Relaxed structures from a DFT study of an O vacancy near the interface of amorphous Al2O3 on amorphous InGa3Zn2O8

They can include metastable forms and reference structures, such as a clean host or a free molecule. Learned potentials proposed many of the starting structures, and made any amorphous part.

A reaction's end (Al52Ga30H2In10O157Zn20), relaxed in r2SCAN:
271
Lattice="11 0 0 0 11 0 0 0 25.3497" pbc="T T T"
O 7.843 9.409 0.144
O 0.264 9.895 0.233
Ga 8.39 4.09 0.277
In 2.511 3.87 0.432
Zn 7.493 0.324 0.707
Zn 3.563 0.637 0.67
O 5.533 7.196 0.691
Ga 9.555 9.116 0.83
Ga 5.499 5.223 0.955
Ga 3.427 7.33 0.957
O 5.748 3.185 1.199
O 3.647 5.455 1.168
In 0.014 6.196 1.244
O 1.48 7.713 1.165
O 8.97 5.649 1.262
O 8.963 2.949 1.598
O 2.951 2.254 1.673
Zn 10.907 2.83 1.695
O 3.192 10.076 1.714
O 0.304 0.943 1.77
Zn 1.341 9.629 1.921
H 9.898 8.064 1.965
O 8.911 10.584 2.117
O 6.196 0.331 2.179
O 0.767 4.433 2.322
Ga 5.997 2.084 2.61
O 3.862 7.807 2.749
O 5.991 5.521 2.79
Zn 8.171 6.33 2.923
O 7.185 8.013 2.886
Ga 10.235 0.325 3.177
Ga 5.564 7.317 3.283
Zn 8.703 3.598 3.352
Ga 3.803 9.854 3.417
Ga 2.795 2.002 3.459
In 7.267 9.997 3.453
O 0.288 9.746 3.63
O 0.794 6.722 3.76
O 7.254 2.39 3.931
O 4.613 2.553 3.859
Zn 4.752 4.597 3.923
H 9.098 7.821 3.98
O 2.842 0.329 4.125
Ga 1.216 4.797 4.074
Zn 2.67 7.144 4.216
O 9.973 1.85 4.274
Ga 10.593 8.029 4.269
O 5.381 9.705 4.341
O 8.666 5.161 4.384
O 1.734 2.939 4.593
O 3.045 5.251 4.625
O 8.664 10.638 4.93
O 2.897 8.876 5.023
O 5.186 7.21 5.123
Zn 1.558 10.342 5.113
Ga 8.284 1.487 5.231
Ga 5.461 2.421 5.556
O 5.873 4.231 5.623
O 0.516 4.699 5.834
Zn 10.699 2.879 5.886
Ga 4.581 8.819 5.94
O 6.619 1.096 6.082
O 10.535 8.13 6.128
In 7.786 4.925 6.299
Zn 4.803 5.882 6.394
O 8.744 2.835 6.508
In 2.445 3.856 6.531
O 4.021 2.392 6.733
O 0.572 10.441 6.703
In 9.167 9.64 6.765
Zn 10.849 6.189 6.897
O 4.544 10.415 6.958
O 7.15 9.159 7.224
Ga 6.311 10.785 7.395
O 0.959 2.493 7.465
O 9.177 5.713 7.546
O 6.324 6.012 7.621
Zn 1.605 0.636 7.734
O 3.677 5.064 7.721
O 4.259 8.017 7.748
Ga 0.808 8.736 7.671
O 1.355 6.998 7.751
O 8.857 0.305 8.064
Ga 4.461 1.92 8.455
In 8.058 2.219 8.529
O 10.146 9.042 8.644
Ga 3.866 9.754 8.639
O 6.137 1.165 8.685
Zn 2.975 6.697 8.768
In 6.227 7.808 8.767
O 2.035 9.521 8.807
O 3.184 0.723 8.903
Ga 5.444 4.822 8.915
O 7.131 4.009 9.037
Ga 0.377 2.738 9.245
Zn 8.784 5.162 9.344
O 9.662 3.249 9.56
O 5.518 9.698 9.579
O 4.515 3.291 9.666
O 0.249 0.884 9.751
O 1.637 3.954 9.833
Ga 9.632 10.87 9.755
O 4.861 6.298 9.919
O 7.841 7.245 9.966
Ga 9.551 7.926 10.001
O 10.198 6.266 10.343
Zn 1.89 10.99 10.31
O 8.239 0.988 10.542
Zn 6.33 0.233 10.551
Ga 3.097 3.321 10.831
O 2.316 6.895 10.776
O 9.746 9.481 11.086
In 0.823 5.398 11.224
O 3.005 9.797 11.278
O 2.457 1.723 11.498
In 9.177 2.579 11.679
Ga 4.285 6.423 11.707
Zn 7.744 6.304 11.762
O 5.329 1.034 12.019
O 3.513 4.665 12.041
Ga 2.201 8.347 11.988
O 0.01 3.541 12.061
O 8.199 4.466 12.11
O 5.984 6.954 12.345
Zn 3.675 0.188 12.468
O 10.292 1.053 12.833
Ga 1.071 1.521 12.767
Ga 9.809 9.088 12.908
O 8.454 7.81 13
O 0.614 8.332 13.022
O 3.487 7.523 13.058
O 0.702 5.646 13.322
Ga 6.183 1.868 13.381
O 1.98 0.024 13.47
Ga 6.678 8.247 13.509
O 8.028 2.115 13.597
O 5.991 3.68 13.653
Al 0.168 4.057 13.837
Al 7.833 4.091 13.806
Zn 4.122 4.159 13.761
O 6.556 10.045 13.756
O 1.375 2.765 14.03
Al 0.733 7.068 14.304
O 9.709 10.023 14.479
Ga 9.454 0.943 14.586
O 9.541 4.022 14.572
O 7.5 5.607 14.771
Al 3.759 7.522 14.871
O 4.207 5.713 15.025
O 5.516 1.368 15.093
O 5.78 7.619 15.091
O 3.412 9.33 15.118
Al 2.044 10.483 15.122
O 2.107 6.834 15.326
O 10.354 7.292 15.339
Al 6.481 10.852 15.293
O 3.316 3.438 15.504
Al 5.888 5.793 15.612
Al 8.785 6.507 15.698
Al 1.518 2.515 15.804
O 0.846 4.299 15.849
O 8.066 0.398 15.894
O 10.569 1.911 15.888
Al 2.551 5.138 15.856
O 2.341 0.957 16.034
Al 9.986 9.002 15.985
O 0.729 9.665 16.028
Al 4.823 2.705 16.149
O 8.296 8.219 16.095
Al 9.861 3.584 16.361
O 5.858 4.129 16.464
O 5.784 9.817 16.514
Al 6.629 8.222 16.728
Al 4.119 9.386 16.756
O 8.161 2.891 16.945
O 9.042 5.202 16.91
O 4.106 7.665 17.014
O 6.728 6.378 17.168
Al 7.374 4.438 17.349
Al 8.038 1.23 17.46
O 2.654 5.301 17.606
O 4.399 1.966 17.655
O 2.976 10.225 17.675
O 1.637 2.587 17.753
Al 1.229 9.649 17.755
Al 2.773 1.054 17.906
Al 2.93 6.98 18.134
O 10.259 9.139 18.066
O 10.415 3.495 18.172
O 1.48 7.981 18.218
O 6.617 0.638 18.323
Al 1.274 4.346 18.343
O 9.442 0.835 18.463
Al 0.007 1.822 18.498
O 6.922 8.55 18.458
O 0.981 0.236 18.555
O 0.212 5.755 18.571
Al 9.55 5.08 18.924
Al 7.331 6.846 18.92
Al 10.834 7.46 18.923
O 7.597 4.801 19.071
O 9.08 6.889 19.064
Al 5.227 1.586 19.21
Al 9.536 10.267 19.32
Al 6.461 10.084 19.365
O 4.81 9.374 19.643
O 3.48 0.979 19.668
O 3.532 6.807 19.767
O 6.064 2.93 20.134
O 1.946 4.256 20.076
O 6.042 6.454 20.082
O 0.551 1.921 20.216
O 8.044 10.094 20.21
Al 1.073 0.178 20.448
Al 6.237 4.717 20.525
O 5.798 0.485 20.618
O 9.875 4.708 20.64
O 0.271 7.532 20.644
Al 4.987 7.845 20.623
O 2.193 9.77 20.568
O 10.53 10.342 20.741
Al 3.868 10.506 20.658
Al 3.015 5.503 20.816
Al 1.356 3.04 21.252
O 4.447 4.61 21.381
Al 6.663 1.836 21.49
Al 0.105 5.864 21.481
Al 1.812 8.176 21.503
O 6.327 8.589 21.611
O 1.855 6.251 21.914
O 3.666 8.197 21.869
Al 7.685 9.581 21.873
O 8.341 2.367 22.013
O 7.272 4.889 22.035
O 1.082 0.445 22.244
Al 8.987 4.257 22.155
O 2.749 2.485 22.27
O 0.413 3.945 22.403
O 3.986 10.947 22.468
Al 10.708 10.203 22.561
Al 4.208 3.414 22.669
O 9.813 6.057 22.684
O 9.18 9.074 22.688
O 7.17 0.103 22.834
O 5.698 2.47 22.849
Al 2.553 0.842 23.031
O 0.915 8.871 22.993
Al 6.65 5.781 23.442
O 5.067 6.38 23.418
Al 8.496 1.338 23.477
Al 9.308 7.484 23.502
Al 4.274 7.902 23.467
Al 5.441 10.801 23.512
O 10.017 0.477 23.863
O 9.304 3.882 24.004
O 7.646 7.128 24.045
Al 0.077 3.948 24.093
O 5.426 9.143 24.138
O 4.115 3.508 24.434
O 2.929 7.999 24.608
O 2.134 0.561 24.682
Al 1.109 8.39 24.727
Al 5.758 2.571 24.775
O 5.137 0.853 24.896
O 7.555 1.89 24.871
O 6.715 4.646 24.877
O 10.38 7.666 24.891
O 0.974 5.142 25.007
O 0.53 2.576 25.101
Al 6.625 8.205 25.066
Al 0.426 0.737 25.227

A reaction's end (Al52Ga30In10O157Zn20), relaxed in r2SCAN:
269
Lattice="11 0 0 0 11 0 0 0 25.3497" pbc="T T T"
O 7.742 9.482 0.095
Ga 8.369 4.097 0.244
O 0.364 9.974 0.207
Zn 7.08 0.298 0.482
In 2.439 3.849 0.471
Ga 9.539 9.418 0.596
Zn 3.602 0.655 0.694
O 5.529 7.162 0.7
Ga 5.46 5.184 0.963
Ga 3.431 7.326 1.007
O 5.71 3.151 1.186
O 3.61 5.443 1.156
O 8.973 5.641 1.212
O 1.457 7.739 1.199
In 0.032 6.173 1.385
O 8.854 3.004 1.641
O 2.978 2.24 1.703
O 3.305 10.038 1.686
O 0.271 0.978 1.752
Zn 10.77 2.834 1.821
Zn 1.438 9.683 1.909
O 9.055 10.357 2.132
O 6.242 0.342 2.2
O 0.808 4.37 2.347
Ga 6.037 2.095 2.617
O 5.97 5.412 2.774
O 3.956 7.778 2.782
Zn 8.696 6.74 2.926
O 7.241 8.011 2.879
Ga 10.304 0.24 3.196
Zn 8.391 3.951 3.215
Ga 5.677 7.2 3.272
Ga 3.875 9.804 3.423
In 7.308 9.986 3.417
Ga 2.83 1.95 3.485
O 0.382 9.693 3.575
O 1.024 6.651 3.817
O 4.656 2.482 3.889
O 7.294 2.463 3.916
Zn 4.785 4.521 3.949
Ga 10.594 7.885 3.922
O 2.823 0.254 4.081
Ga 1.319 4.766 4.094
O 10.092 1.759 4.273
Zn 2.827 7.103 4.323
O 8.603 5.37 4.372
O 5.451 9.767 4.369
O 1.797 2.912 4.619
O 3.15 5.184 4.733
O 8.691 10.652 4.867
Ga 8.371 1.535 5.147
O 5.28 7.203 5.121
O 3.018 8.859 5.054
Zn 1.587 10.198 5.096
Ga 5.517 2.41 5.583
O 5.925 4.217 5.648
Zn 10.771 2.859 5.826
O 0.558 4.678 5.833
O 10.306 8.035 5.76
Ga 4.709 8.833 5.944
O 6.727 1.132 6.093
In 7.824 4.989 6.287
Zn 4.842 5.865 6.383
O 8.816 2.865 6.457
In 2.483 3.847 6.565
Zn 10.822 6.284 6.669
In 9.2 9.565 6.666
O 0.635 10.309 6.716
O 4.07 2.386 6.751
O 4.623 10.428 6.978
O 7.169 9.137 7.194
Ga 6.404 10.797 7.369
O 1 2.451 7.451
O 9.237 5.744 7.531
O 6.353 6.011 7.631
O 1.379 7.015 7.599
Zn 1.612 0.605 7.716
O 3.715 5.07 7.746
O 4.3 8.023 7.746
Ga 0.894 8.732 7.769
O 8.877 0.248 8.026
In 8.091 2.208 8.432
Ga 4.499 1.889 8.463
O 10.167 8.937 8.545
Ga 3.927 9.758 8.641
O 6.181 1.143 8.689
Zn 2.99 6.712 8.71
In 6.252 7.803 8.774
O 3.2 0.704 8.898
Ga 5.477 4.811 8.913
O 2.109 9.468 8.909
O 7.166 3.985 9.021
Ga 0.402 2.715 9.222
Zn 8.835 5.127 9.296
O 9.677 3.204 9.518
O 5.538 9.67 9.631
O 0.28 0.85 9.708
O 4.552 3.268 9.673
Ga 9.64 10.867 9.725
O 1.668 3.936 9.802
O 4.901 6.284 9.93
Ga 9.573 7.888 9.946
O 7.86 7.24 9.968
Zn 1.931 0.002 10.336
O 10.212 6.236 10.338
O 8.258 0.955 10.528
Zn 6.347 0.219 10.56
O 2.322 6.912 10.726
Ga 3.125 3.318 10.818
O 9.803 9.457 11.02
In 0.871 5.403 11.173
O 3.015 9.821 11.352
O 2.463 1.746 11.527
In 9.147 2.56 11.635
Zn 7.772 6.301 11.747
Ga 4.327 6.413 11.703
O 5.337 1.039 12.024
O 0.005 3.524 11.966
O 3.503 4.672 12.034
Ga 2.219 8.336 11.973
O 8.229 4.46 12.123
O 6.011 6.934 12.362
Zn 3.686 0.204 12.521
O 10.298 1.095 12.84
Ga 1.082 1.565 12.802
Ga 9.828 9.088 12.861
O 3.491 7.493 13.046
O 8.466 7.826 12.973
O 0.628 8.327 13.012
O 0.657 5.637 13.289
Ga 6.179 1.881 13.385
O 1.974 0.082 13.511
Ga 6.693 8.246 13.509
O 8.026 2.123 13.602
O 5.987 3.694 13.646
Al 0.063 4.05 13.68
Al 7.83 4.093 13.812
Zn 4.114 4.176 13.762
O 6.554 10.045 13.759
O 1.29 2.852 14.076
Al 0.719 7.051 14.285
O 9.711 10.026 14.438
Ga 9.45 0.95 14.585
O 9.552 4.036 14.587
O 7.504 5.61 14.774
Al 3.75 7.514 14.866
O 4.212 5.714 15.039
O 5.514 1.374 15.096
O 5.78 7.622 15.09
O 3.377 9.325 15.111
Al 2.018 10.493 15.147
O 2.094 6.8 15.303
O 10.344 7.29 15.323
Al 6.479 10.856 15.294
O 3.304 3.44 15.501
Al 5.892 5.795 15.617
Al 8.781 6.505 15.716
Al 1.467 2.521 15.847
O 8.071 0.385 15.9
O 10.554 1.911 15.902
Al 2.567 5.133 15.893
Al 9.971 9.005 15.946
O 0.695 9.678 16.049
O 2.316 0.972 16.051
O 0.867 4.288 16.125
O 8.291 8.226 16.095
Al 4.81 2.708 16.156
Al 9.873 3.59 16.393
O 5.856 4.128 16.468
O 5.764 9.825 16.507
Al 6.614 8.23 16.725
Al 4.096 9.396 16.745
O 8.155 2.882 16.946
O 9.033 5.197 16.922
O 4.097 7.678 17.007
O 6.725 6.384 17.171
Al 7.372 4.427 17.359
Al 8.04 1.223 17.468
O 2.701 5.323 17.637
O 4.385 1.963 17.659
O 2.945 10.223 17.67
O 1.613 2.544 17.816
Al 1.191 9.644 17.783
Al 2.755 1.051 17.927
O 10.258 9.129 18.112
O 10.369 3.48 18.232
Al 1.238 4.363 18.236
Al 2.941 7.001 18.153
O 1.476 7.977 18.236
O 6.61 0.633 18.325
O 9.428 0.828 18.494
O 6.907 8.557 18.455
O 0.952 0.217 18.615
Al 10.994 1.822 18.564
O 0.182 5.758 18.572
Al 7.318 6.856 18.923
Al 10.822 7.455 18.949
Al 9.538 5.079 18.969
O 7.582 4.796 19.083
O 9.061 6.888 19.092
Al 5.217 1.579 19.21
Al 9.531 10.258 19.349
Al 6.451 10.085 19.372
O 3.481 0.961 19.672
O 4.801 9.371 19.66
O 3.538 6.835 19.787
O 1.915 4.278 20.039
O 6.049 2.931 20.131
O 6.042 6.468 20.1
O 8.031 10.07 20.223
O 0.518 1.907 20.289
Al 1.037 0.165 20.5
Al 6.215 4.722 20.52
O 5.801 0.483 20.624
O 2.162 9.762 20.599
O 9.839 4.749 20.711
O 0.258 7.518 20.672
Al 4.974 7.849 20.652
Al 3.836 10.488 20.663
Al 2.996 5.501 20.784
O 10.494 10.335 20.798
Al 1.35 3.085 21.232
O 4.428 4.613 21.364
Al 6.636 1.84 21.487
Al 1.796 8.158 21.529
Al 0.111 5.865 21.555
O 6.304 8.606 21.652
O 1.879 6.26 21.921
O 3.649 8.227 21.894
Al 7.68 9.578 21.888
O 8.324 2.353 21.998
O 7.255 4.889 22.039
O 2.735 2.485 22.227
Al 8.928 4.19 22.153
O 1.069 0.395 22.311
O 0.465 4.004 22.422
O 3.966 10.961 22.466
Al 10.696 10.177 22.61
Al 4.173 3.428 22.661
O 9.156 9.077 22.75
O 7.164 0.103 22.846
O 5.667 2.485 22.837
O 9.913 6.103 22.836
Al 2.547 0.876 23.03
O 0.864 8.803 23.047
Al 6.621 5.778 23.443
O 5.04 6.373 23.404
Al 8.491 1.355 23.488
Al 4.234 7.883 23.487
Al 5.425 10.763 23.465
Al 9.289 7.503 23.594
O 9.989 0.468 23.925
O 9.286 3.854 23.967
Al 0.055 4.058 24.102
O 7.616 7.12 24.062
O 5.379 9.13 24.152
O 4.062 3.482 24.431
O 2.915 7.987 24.649
O 2.184 0.693 24.703
Al 5.745 2.621 24.745
O 7.533 1.946 24.842
Al 1.113 8.39 24.79
O 5.212 0.816 24.895
O 6.666 4.614 24.851
O 0.934 5.241 25.049
O 0.509 2.674 25.127
O 10.228 7.842 25.087
Al 6.583 8.188 25.071
Al 0.473 0.84 25.246
